Crystal record: BaYCu2Sn2 (P-3m1)

This crystal was built from BaYCu2Ge2 (P-3m1; itself a constructed crystal) by replacing Ge by Pb, then replacing Pb by Sn.

How was it computed?
Structure relaxed by r2SCAN in the program VASP. Also run on that structure: the hybrid HSE06 (VASP). Relaxed separately: PBEsol (GPAW) and the machine-learned potential PET-MAD-S 1.6.

Computing times, on virtual CPUs of a shared Intel Xeon server
Method | k-points | One run
r2SCAN (VASP) | 9×9×4 | not given
r2SCAN (GPAW) | 9×9×4 | 98 s on 8 CPUs
PBEsol (GPAW) | 9×9×4 | 1.9 min on 2 CPUs
SCAN (VASP) | 9×9×4 | not given
HSE06 (VASP) | 8×8×4 | not given
HSE12s (VASP) | 8×8×4 | not given
PET-MAD-S 1.6 | n/a | under 1 s on 1 CPU
One run is the wall time to compute the 6-atom cell from scratch, at fixed geometry with those k-points, plus any analysis of its bands, orbitals and charges, which differs between methods. HSE06 (VASP) takes its exact exchange from every second k-point along each axis.

HSE06 tends to make a metal's bands too wide and its moments too large, so a GGA is often nearer to measurement. The density of states is a broadened average over interpolated bands, and can be 20% or more from the value at the Fermi level itself.

Where are the atoms?
The crystal is trigonal (P-3m1). Its primitive cell in extended XYZ format, in Å:
6
Lattice="4.62 0 0 -2.31 4.001 0 0 0 8.2732" pbc="T T T"
Cu 0 2.667 2.748
Cu 2.31 1.334 5.525
Sn 0 2.667 5.835
Sn 2.31 1.334 2.438
Y 0 0 4.137
Ba 0 0 0

What does the calculation predict?
Formation energy (eV/atom): r2SCAN gives −0.596, PBEsol gives −0.568, PET-MAD-S 1.6 gives −0.592
Volume per atom (Å³): r2SCAN gives 25.49, PBEsol gives 24.58, PET-MAD-S 1.6 gives 25.52
Bulk modulus (GPa): PET-MAD-S 1.6 gives 54
Density of states at E_F (states/eV per atom): r2SCAN gives 0.42, HSE06 gives 0.34, PBEsol gives 0.45

It has no band gap in r2SCAN, and the states at the Fermi level are mainly Sn p and Cu d. It has none in HSE06 or HSE12s either. MS-B86bl in the program VASP has no result, as its relaxation didn't settle in 14 steps.

What is known of its stability?
At 0 K, PET-MAD-S 1.6 finds no imaginary vibration in a supercell of 48 atoms.